Relaxed surfaces of TeW3Mg4O16 (C2)

Miller indices refer to the conventional cell with roughly a = 9.7 Å, b = 8.9 Å, c = 7.8 Å, beta = 113.8°. A slab's termination, or an adsorbate's site, needn't be the most stable one. Unless it was free, the lattice is the bulk crystal's, which may come from another functional.

A (110) slab (8 Mg, 32 O, 2 Te and 6 W atoms), relaxed in r2SCAN with the first 20 atoms held:
48
Lattice="6.5977 0 0 -2.3389 7.3445 0 0 0 25.5713" pbc="T T F"
W 0.644 2.276 11.448
Mg 4.218 3.287 11.536
Te 3.045 6.958 11.533
Mg -0.496 5.86 11.565
O 2.328 2.673 11.679
O 1.316 6.487 11.744
O 0.795 0.309 11.806
O 5.182 1.51 11.819
O -0.237 3.851 11.857
O 3.886 5.266 11.915
O 0.363 2.014 13.711
O 4.498 3.495 13.748
O 3.329 6.993 13.657
O -0.92 5.898 13.755
O 2.928 0.92 13.932
O 1.915 4.558 13.948
Mg -0.008 4.042 14.016
W 1.286 0.41 14.146
Mg 4.826 1.507 14.112
W 3.572 5.055 14.111
O 0.836 0.062 7.441
O 5.194 1.7 7.421
O 2.58 2.741 7.364
O -0.404 3.998 7.436
O 4.085 5.1 7.444
O 1.101 6.356 7.409
Mg 0.643 2.149 7.686
W 4.222 3.224 7.842
Mg 3.029 6.949 7.8
W -0.546 5.877 7.864
O 4.211 3.242 9.583
O -0.546 5.832 9.603
O 0.533 2.219 9.717
O 3.243 6.944 9.744
O 1.119 0.375 15.886
O 3.726 5.227 15.856
O 4.827 1.447 16.024
O 0.015 4.143 16.003
W 0 4.137 17.73
Te 4.849 1.445 17.815
Mg 3.551 5.199 17.842
Mg 1.291 0.373 17.874
O 0.147 2.208 18.106
O 4.642 3.354 18.172
O 1.647 4.566 18.224
O -0.968 5.633 18.178
O 3.465 7.229 18.272
O 3.168 0.954 18.364

A (100) slab (12 Mg, 48 O, 3 Te and 9 W atoms), relaxed in r2SCAN:
72
Lattice="7.7079 0 0 0 8.9078 0 0 0 29.8744" pbc="T T F"
O 3.148 8.859 6.901
O 0.147 8.825 7.191
W 1.779 0.073 7.971
Mg 6.102 8.541 7.956
O 1.868 1.638 8.836
O 5.734 6.91 8.869
O 5.706 1.105 9.143
O 1.899 7.653 9.138
Mg 1.81 2.684 10.436
W 5.743 2.265 10.475
O 7.38 3.053 10.508
O 4.151 3.166 10.491
Mg 1.832 6.353 10.541
O 7.575 5.816 10.62
O 3.91 5.901 10.646
Te 5.782 6.348 10.61
O 2.013 4.433 11.524
O 5.801 7.737 11.732
O 1.983 1.371 11.893
O 5.662 4.785 11.911
O 5.686 1.43 11.98
O 1.82 7.566 12.092
Mg 7.689 4.415 12.193
W 3.751 4.539 12.288
W 1.975 0.087 13.07
O 3.853 3.134 13.34
Mg 5.73 8.887 13.268
O 7.681 2.98 13.517
O 3.604 5.816 13.468
O 3.725 0.012 13.631
O 0.071 0.169 13.647
O 0.033 5.924 13.573
O 1.881 1.383 14.873
Te 0 1.863 14.937
Mg 3.854 1.916 14.937
W 0 6.987 14.937
Mg 3.854 7.159 14.937
O 5.907 7.595 14.911
O 5.827 1.383 15.001
O 1.801 7.595 14.963
O 3.982 0.012 16.243
O 7.637 0.169 16.228
O 7.675 5.924 16.301
O 0.027 2.98 16.358
O 4.104 5.816 16.406
O 3.855 3.134 16.534
Mg 1.978 8.887 16.607
W 5.733 0.087 16.804
W 3.957 4.539 17.587
Mg 0.019 4.415 17.681
O 5.888 7.566 17.782
O 2.022 1.43 17.895
O 5.724 1.371 17.981
O 2.046 4.785 17.963
O 1.907 7.737 18.142
O 5.695 4.433 18.35
O 3.798 5.901 19.228
O 0.133 5.816 19.255
Te 1.926 6.348 19.265
Mg 5.876 6.353 19.333
W 1.965 2.265 19.399
Mg 5.898 2.684 19.439
O 0.327 3.053 19.367
O 3.557 3.166 19.384
O 2.002 1.105 20.731
O 5.809 7.653 20.736
O 5.84 1.638 21.038
O 1.974 6.91 21.005
W 5.929 0.073 21.903
Mg 1.606 8.541 21.919
O 7.561 8.825 22.684
O 4.56 8.859 22.973

A (001) slab (8 Mg, 32 O, 2 Te and 6 W atoms), relaxed in r2SCAN with the first 22 atoms held:
48
Lattice="6.5977 0 0 -0.5844 6.5718 0 0 0 28.7224" pbc="T T F"
W 1.068 5.017 11.603
O 1.839 0.153 11.915
O 6.009 4.716 12.031
O 3.857 2.51 12.098
Mg 1.714 2.039 12.544
Mg 4.085 4.631 12.544
O 1.993 4.215 12.99
O 4 6.554 13.057
O -0.176 1.996 13.173
W 4.738 1.659 13.486
O 2.678 1.792 14.327
O 4.457 3.748 14.396
Mg 2.321 3.984 14.997
O 4.888 1.429 15.471
O 0.423 3.641 15.506
O 2.513 5.82 15.545
Te 2.88 0.965 16.057
W 5.38 3.697 16.057
O 1.151 1.03 16.569
O 3.164 3.007 16.643
O 5.179 5.327 16.608
Mg 5.937 0.676 17.116
O 1.353 6.009 7.528
O 4.103 5.637 7.99
O 2.085 3.256 8.306
Mg 6.047 5.828 8.314
W 2.566 5.891 8.831
O 0.063 1.092 8.94
O 5.441 3.553 8.91
Te 0.516 2.817 9.15
O 3.303 0.955 9.47
O 0.73 5.113 9.695
Mg 3.621 2.914 9.844
O 3.036 4.84 10.517
O 1.143 2.875 10.883
O 5.531 2.771 17.704
O 3.729 0.829 17.772
W 3.392 2.863 18.659
O 3.637 4.57 19.007
O 1.733 2.541 19.119
O 6.24 0.32 19.191
Mg 6.357 2.473 19.53
Mg 3.535 6.516 19.522
O 4.347 2.027 19.948
O -0.226 4.218 20.378
O 1.808 6.329 20.372
W 0.078 5.96 20.465
O -0.539 6.555 21.95

A (22-1) slab (16 Mg, 64 O, 4 Te and 12 W atoms), relaxed in r2SCAN with the first 65 atoms held:
96
Lattice="6.5977 0 0 2.5042 14.2371 0 0 0 31.5909" pbc="T T F"
W 1.87 0.831 11.783
O 3.512 1.384 11.817
O 5.334 10.98 11.843
O 4.471 6.174 11.925
Mg 6.686 6.862 11.874
O 0.948 2.463 12.101
Mg 5.41 1.831 12.237
O 2.588 12.079 12.195
O 1.9 7.345 12.311
Te 3.63 7.861 12.33
O 5.082 3.775 12.788
O 5.638 8.364 12.882
O 1.67 0.025 13.303
Mg 7.174 4.148 13.27
O 2.499 4.641 13.437
O 3.428 9.436 13.424
W 5.487 10.287 13.429
W 4.157 5.015 13.803
O 7.172 10.541 13.811
O 6.262 5.929 13.856
O 5.602 0.995 13.961
Mg 2.463 11.155 13.955
O 3.914 6.954 14.251
O 4.606 11.519 14.492
W 6.129 7.421 15.026
O 7.089 3.333 15.086
O 7.771 7.974 15.06
Mg 4.347 13.451 15.117
O 8.729 12.763 15.168
O 5.207 9.052 15.344
O 4.343 4.432 15.438
Mg 3.071 8.421 15.48
Te 5.384 0.213 15.573
O 6.159 13.935 15.554
O 2.743 10.365 16.031
O 0.795 0.717 16.125
O 5.928 6.615 16.546
Mg 4.835 10.738 16.513
O 5.182 1.788 16.667
W 0.644 2.64 16.672
O 6.758 11.23 16.68
W 8.415 11.605 17.046
O 2.328 2.894 17.055
O 3.923 12.519 17.099
Mg 4.218 3.508 17.198
O 3.263 7.585 17.204
O 8.172 13.544 17.494
O 6.361 3.872 17.735
O 2.928 0.327 18.303
O 4.75 9.922 18.329
W 3.79 14.011 18.269
O 3.886 5.116 18.411
Mg 6.102 5.804 18.36
O 0.363 1.405 18.587
Mg 4.826 0.773 18.723
O 2.004 11.022 18.681
O 1.316 6.288 18.797
Te 3.045 6.803 18.816
O 4.498 2.718 19.274
O 5.054 7.307 19.368
Mg 6.59 3.091 19.756
O 3.589 13.205 19.789
O 1.915 3.583 19.923
O 2.843 8.378 19.91
W 4.903 9.229 19.915
O 6.205 7.925 7.298
O 1.778 9.338 8.5
W 6.709 8.729 8.723
O 5.521 10.128 8.995
Mg 3.509 9.785 9.216
O 3.393 11.729 9.521
Mg 5.446 11.906 10.039
O 6.654 7.549 10.059
O 7.362 12.512 10.089
O 4.49 13.666 10.547
W 2.421 12.825 10.631
O 3.802 8.687 10.737
O 6.414 0.42 11.033
W 3.514 3.985 20.331
O 7.343 13.96 20.307
Mg 1.872 10.051 20.411
O 6.56 9.462 20.468
O 3.362 5.768 20.679
O 3.946 10.345 20.996
O 6.521 2.387 21.581
Mg 3.842 12.289 21.561
O 8.389 11.619 21.752
Te 7.383 13.173 21.909
O 3.76 3.334 21.964
O 5.713 12.496 22.207
O 2.714 13.853 22.488
O 4.644 0.446 23.044
W 6.597 1.458 23.066
Mg 3.599 2.068 23.446
O 1.66 1.702 23.696
O 5.525 2.357 24.179
